Relaxed structures: P6/mmm LaGa2(10-12) on P4/mmm BaNb7O9(001)

1 cell of LaGa2(10-12) on 2 of BaNb7O9(001), with [1-210] along [100]; the film is strained by −2.1% and −3.1% in the plane and +2.2% along its normal. The learned potential PET-MAD placed the film on the substrate, for up to three pairs of terminations. DFT then relaxed up to 6 Å on each side of the interface, with the rest of the substrate held and the rest of the film rigid, and the same atoms of each slab alone.

The interface (2 Ba, 14 Ga, 7 La, 14 Nb and 18 O atoms), relaxed in r2SCAN+rVV10:
55
Lattice="4.1912 0 0 0 8.3824 0 0 0 38.4" pbc="T T F"
O 2.09 2.096 7.021
O 2.09 6.287 7.021
Ba 0.002 0.002 7.127
Ba 0.002 4.193 7.127
O 2.094 0 8.957
O 0 2.099 8.957
O 2.094 4.191 8.957
O 0 6.29 8.957
Nb 2.096 2.097 9.069
Nb 2.096 6.288 9.069
Nb 4.191 2.093 11.063
O 0 4.19 11.149
Nb 2.098 4.189 11.064
Nb 4.191 6.285 11.063
O 0 8.381 11.149
Nb 2.098 8.381 11.064
O 2.096 -0.001 13.19
O 0 2.066 13.184
Nb 2.096 2.087 13.19
O 2.096 4.192 13.186
O 0.001 6.32 13.193
Nb 2.096 6.293 13.19
O 0 4.193 15.225
Nb 0.003 2.101 15.301
Nb 2.096 4.202 15.307
Nb 0.001 6.284 15.332
O 0 8.381 15.256
Nb 2.096 8.376 15.307
Nb 2.095 2.168 17.279
O 2.096 0.019 17.394
O 0 1.992 17.368
O 2.097 4.169 17.394
Nb 2.096 6.205 17.362
O 0.001 6.434 17.389
La 0.002 0.088 18.95
Ga 0.003 5.18 19.972
Ga 2.099 6.43 20.327
La 2.099 3.293 20.863
Ga 2.098 0.234 21.441
Ga 0.003 1.153 22.304
La 0.002 6.474 22.904
Ga 0.004 3.327 23.381
Ga 2.1 4.279 24.165
La 2.098 1.135 24.805
Ga 2.097 6.353 25.456
Ga 0.001 7.382 26.11
La 0.008 4.174 26.688
Ga 4.19 1.097 27.391
Ga 2.095 2.012 28.271
La 2.102 7.292 28.565
Ga 2.097 4.264 29.185
Ga 0.001 5.339 29.804
La 0.004 2.256 30.667
Ga 0.004 7.557 30.88
Ga 2.099 0.323 31.446

The strained slab of P6/mmm LaGa2(10-12) alone (14 Ga and 7 La atoms), relaxed in r2SCAN+rVV10:
21
Lattice="4.1912 0 0 0 8.3824 0 0 0 25.6" pbc="T T F"
La 0.012 0.42 6.628
Ga 0.013 5.396 7.167
Ga 2.108 6.679 7.417
La 2.109 3.515 8.37
Ga 2.108 0.298 8.943
Ga 0.013 1.372 9.611
La 0.015 6.604 10.299
Ga 0.014 3.434 10.892
Ga 2.109 4.457 11.546
La 2.109 1.268 12.236
Ga 2.108 6.485 12.887
Ga 0.013 7.514 13.541
La 0.019 4.306 14.12
Ga 0.01 1.23 14.822
Ga 2.107 2.145 15.703
La 2.114 7.425 15.996
Ga 2.108 4.396 16.617
Ga 0.013 5.471 17.236
La 0.015 2.388 18.099
Ga 0.015 7.689 18.311
Ga 2.11 0.455 18.877

The interface (2 Ba, 14 Ga, 7 La, 14 Nb and 18 O atoms), relaxed in r2SCAN+rVV10:
55
Lattice="4.1912 0 0 0 8.3824 0 0 0 38.4" pbc="T T F"
O 2.09 2.096 6.912
O 2.09 6.287 6.912
Ba 0.002 0.002 7.018
Ba 0.002 4.193 7.018
O 2.094 0 8.848
O 0 2.099 8.848
O 2.094 4.191 8.848
O 0 6.29 8.848
Nb 2.096 2.097 8.96
Nb 2.096 6.288 8.96
Nb 4.191 2.093 10.954
O 0 4.19 11.04
Nb 2.098 4.189 10.955
Nb 4.191 6.285 10.954
O 0 8.381 11.04
Nb 2.098 8.381 10.955
O 0 2.129 13.089
Nb 2.096 2.099 13.078
O 2.096 4.185 13.086
O 0 6.252 13.077
Nb 2.096 6.272 13.084
O 2.096 8.378 13.078
O 0 0 15.119
Nb 2.095 0.013 15.2
Nb 0.001 2.088 15.224
O 0 4.189 15.17
Nb 2.095 4.189 15.204
Nb 0.001 6.294 15.195
Nb 2.095 1.987 17.174
Nb 2.095 6.363 17.195
O 0 2.201 17.305
O 2.096 4.172 17.3
O 0 6.19 17.255
O 2.096 8.378 17.286
La 0 4.261 18.765
Ga 2.095 6.179 20.119
Ga 0 7.174 20.922
Ga 4.19 2.388 21.264
Ga 2.095 3.785 21.344
La 2.095 0.571 22.288
Ga 2.094 5.747 22.97
Ga 4.19 6.857 23.656
La 4.189 3.716 24.109
Ga 4.19 0.582 24.834
Ga 2.095 1.611 25.488
La 2.096 6.826 26.136
Ga 2.088 3.664 26.779
Ga 4.184 4.675 27.453
La 0.005 1.52 27.987
Ga 4.186 6.757 28.717
Ga 2.092 7.82 29.41
La 2.094 4.635 29.954
Ga 2.095 1.484 30.883
Ga 4.19 2.774 31.085
La 4.187 7.788 31.645

The strained slab of P6/mmm LaGa2(10-12) alone (14 Ga and 7 La atoms), relaxed in r2SCAN+rVV10:
21
Lattice="4.1912 0 0 0 8.3824 0 0 0 25.6" pbc="T T F"
Ga 2.101 6.908 6.541
Ga 0.005 8.066 7.136
La 0.005 4.974 7.42
Ga 0.005 1.887 8.246
Ga 2.101 2.95 8.93
La 2.101 8.255 9.511
Ga 2.1 5.115 10.013
Ga 0.005 6.057 10.832
La 0.006 2.96 11.4
Ga 0.006 8.16 12.065
Ga 2.102 0.807 12.719
La 2.102 6.022 13.367
Ga 2.095 2.861 14.01
Ga 0 3.871 14.684
La 0.012 0.716 15.217
Ga 0.002 5.953 15.947
Ga 2.099 7.016 16.64
La 2.101 3.831 17.185
Ga 2.102 0.68 18.113
Ga 0.006 1.97 18.316
La 0.003 6.984 18.875

The interface (2 Ba, 14 Ga, 7 La, 14 Nb and 18 O atoms), relaxed in r2SCAN+rVV10:
55
Lattice="4.1912 0 0 0 8.3824 0 0 0 38.4" pbc="T T F"
O 2.085 0.005 6.6
O 4.185 2.095 6.603
O 2.085 4.196 6.6
O 4.185 6.286 6.603
Nb 2.094 2.106 6.731
Nb 2.094 6.297 6.731
Nb 4.185 2.099 8.632
Nb 2.093 4.183 8.632
Nb 4.185 6.29 8.632
Nb 2.093 8.374 8.632
O 4.188 0.003 8.798
O 4.188 4.194 8.798
O 2.086 0.005 10.821
O 4.187 2.096 10.821
O 2.086 4.196 10.821
O 4.187 6.287 10.821
Nb 2.093 2.099 10.854
Nb 2.093 6.29 10.854
Nb 4.186 2.099 12.907
Nb 2.091 4.225 12.943
O 4.186 4.201 12.9
Nb 2.092 8.353 12.943
O 4.187 8.38 12.897
Nb 4.185 6.291 12.979
Nb 2.092 2.099 14.894
O 2.091 0.01 15.043
O 4.187 2.087 14.999
O 2.091 4.197 15.038
Nb 2.092 6.3 14.973
O 4.187 6.298 15.085
O 2.092 2.104 16.909
Ba 4.185 4.02 16.914
Ba 0 0.19 16.959
O 2.093 6.325 17.211
La 2.098 6.13 19.459
Ga 2.1 2.57 20.024
Ga 0.005 3.879 20.428
La 0.005 0.765 21.438
Ga 0.004 5.969 21.863
Ga 2.1 6.95 22.68
La 2.102 3.827 23.256
Ga 2.101 0.66 23.918
Ga 0.006 1.703 24.563
La 0.006 6.893 25.245
Ga 0.004 3.728 25.896
Ga 2.1 4.757 26.55
La 2.107 1.549 27.128
Ga 2.098 6.855 27.831
Ga 0.003 7.77 28.712
La 0.01 4.668 29.005
Ga 0.004 1.639 29.625
Ga 2.1 2.715 30.244
La 2.103 8.014 31.107
Ga 2.103 4.932 31.32
Ga 0.007 6.081 31.886
